Relaxed structures: Fm-3m CaS(100) on Pnma Sb2Se3(100)

3 cells of CaS(100) on 1 of Sb2Se3(100), with [011] along [010]; the film is strained by −0.7% and −3.5% in the plane and +0.9% along its normal. The learned potential PET-MAD placed the film on the substrate, for up to three pairs of terminations. DFT then relaxed up to 6 Å on each side of the interface, with the rest of the substrate held and the rest of the film rigid, and the same atoms of each slab alone.

The strained slab of Fm-3m CaS(100) alone (21 Ca and 21 S atoms), relaxed in r2SCAN+rVV10:
42
Lattice="3.9915 0 0 0 11.6356 0 0 0 30.24" pbc="T T F"
S 0.942 1.93 6.509
S 0.942 5.809 6.509
S 0.942 9.687 6.509
Ca 2.938 3.87 6.604
Ca 2.938 7.748 6.604
Ca 2.938 11.627 6.604
Ca 0.942 1.931 9.381
S 2.937 3.87 9.403
Ca 0.942 5.809 9.38
S 2.937 7.749 9.403
Ca 0.942 9.688 9.381
S 2.937 11.627 9.403
S 0.942 1.932 12.25
Ca 2.937 3.871 12.25
S 0.942 5.811 12.25
Ca 2.937 7.75 12.25
S 0.942 9.689 12.25
Ca 2.937 11.628 12.25
Ca 0.942 1.932 15.118
S 2.937 3.871 15.118
Ca 0.942 5.811 15.118
S 2.937 7.75 15.118
Ca 0.942 9.689 15.118
S 2.937 11.628 15.118
S 0.942 1.932 17.987
Ca 2.937 3.871 17.987
S 0.942 5.811 17.987
Ca 2.937 7.75 17.987
S 0.942 9.689 17.987
Ca 2.937 11.628 17.987
S 2.94 3.873 20.829
S 2.94 7.751 20.829
S 2.94 11.63 20.829
Ca 0.946 1.934 20.861
Ca 0.946 5.812 20.861
Ca 0.946 9.691 20.861
Ca 2.94 3.87 23.645
Ca 2.94 7.749 23.645
Ca 2.94 11.627 23.645
S 0.945 1.932 23.729
S 0.945 5.81 23.729
S 0.945 9.689 23.729
